Relaxed crystal structures

Na2Pt3Sb (R-3m), relaxed in r2SCAN:
{"group": "R-3m", "cell": {"a": 5.55, "c": 12.734}, "sites": [["Na", "6c", 0, 0, 0.3794], ["Pt", "9d", 0.5, 0, 0.5], ["Sb", "3a", 0, 0, 0]]}

Na2Pt3Ga (R-3m), relaxed in r2SCAN:
{"group": "R-3m", "cell": {"a": 5.449, "c": 12.147}, "sites": [["Na", "6c", 0, 0, 0.3793], ["Pt", "9d", 0.5, 0, 0.5], ["Ga", "3a", 0, 0, 0]]}

Li2Pt3Si (R-3m), relaxed in r2SCAN:
{"group": "R-3m", "cell": {"a": 5.373, "c": 11.13}, "sites": [["Li", "6c", 0, 0, 0.3781], ["Pt", "9d", 0.5, 0, 0.5], ["Si", "3a", 0, 0, 0]]}

Na2Pt3In (R-3m), relaxed in r2SCAN:
{"group": "R-3m", "cell": {"a": 5.469, "c": 13.171}, "sites": [["Na", "6c", 0, 0, 0.3821], ["Pt", "9d", 0.5, 0, 0.5], ["In", "3a", 0, 0, 0]]}

Pt3Cd2Ga (R-3m), relaxed in r2SCAN:
{"group": "R-3m", "cell": {"a": 5.517, "c": 11.689}, "sites": [["Pt", "9d", 0.5, 0, 0.5], ["Cd", "6c", 0, 0, 0.3773], ["Ga", "3a", 0, 0, 0]]}

Mg2Pt3Ga (R-3m), relaxed in r2SCAN:
{"group": "R-3m", "cell": {"a": 5.443, "c": 11.642}, "sites": [["Mg", "6c", 0, 0, 0.3747], ["Pt", "9d", 0.5, 0, 0.5], ["Ga", "3a", 0, 0, 0]]}

Ca2Pt3Si (R-3m), relaxed in r2SCAN:
{"group": "R-3m", "cell": {"a": 5.572, "c": 11.991}, "sites": [["Ca", "6c", 0, 0, 0.3747], ["Pt", "9d", 0.5, 0, 0.5], ["Si", "3a", 0, 0, 0]]}

Ca2Pt3Ga (R-3m), relaxed in r2SCAN:
{"group": "R-3m", "cell": {"a": 5.58, "c": 12.347}, "sites": [["Ca", "6c", 0, 0, 0.375], ["Pt", "9d", 0.5, 0, 0.5], ["Ga", "3a", 0, 0, 0]]}

Mg2Pt3Si (R-3m), relaxed in r2SCAN:
{"group": "R-3m", "cell": {"a": 5.431, "c": 11.291}, "sites": [["Mg", "6c", 0, 0, 0.3734], ["Pt", "9d", 0.5, 0, 0.5], ["Si", "3a", 0, 0, 0]]}

Ca2Pt3Si (R-3m), relaxed in r2SCANh:
{"group": "R-3m", "cell": {"a": 5.578, "c": 11.91}, "sites": [["Ca", "6c", 0, 0, 0.3745], ["Pt", "9d", 0.5, 0, 0.5], ["Si", "3a", 0, 0, 0]]}
